Relaxed crystal structures

NiGe2 (Fm-3m), relaxed in PBEsol:
{"group": "Fm-3m", "cell": {"a": 5.669}, "sites": [["Ni", "4a", 0, 0, 0], ["Ge", "8c", 0.25, 0.25, 0.25]]}

RhGe2 (Fm-3m), relaxed in r2SCAN:
{"group": "Fm-3m", "cell": {"a": 5.885}, "sites": [["Rh", "4a", 0, 0, 0], ["Ge", "8c", 0.25, 0.25, 0.25]]}

PdGe2 (Fm-3m), relaxed in r2SCAN:
{"group": "Fm-3m", "cell": {"a": 6.012}, "sites": [["Pd", "4a", 0, 0, 0], ["Ge", "8c", 0.25, 0.25, 0.25]]}

NiGe2 (Pnnm), relaxed in r2SCAN:
{"group": "Pnnm", "cell": {"a": 5.793, "b": 5.682, "c": 2.794}, "sites": [["Ni", "2a", 0, 0, 0], ["Ge", "4g", 0.3754, 0.1836, 0]]}

VGe2 (I4/mmm), relaxed in r2SCAN:
{"group": "I4/mmm", "cell": {"a": 3.259, "c": 8.178}, "sites": [["V", "2a", 0, 0, 0], ["Ge", "4e", 0, 0, 0.3392]]}
